Relaxed crystal structures

BiBO3 (R3m), relaxed in r2SCAN+rVV10:
{"group": "R3m", "cell": {"a": 5.136, "c": 7.845}, "sites": [["Bi", "3a", 0, 0, 0], ["B", "3a", 0, 0, 0.4885], ["O", "9b", 0.1539, 0.8461, 0.4746]]}
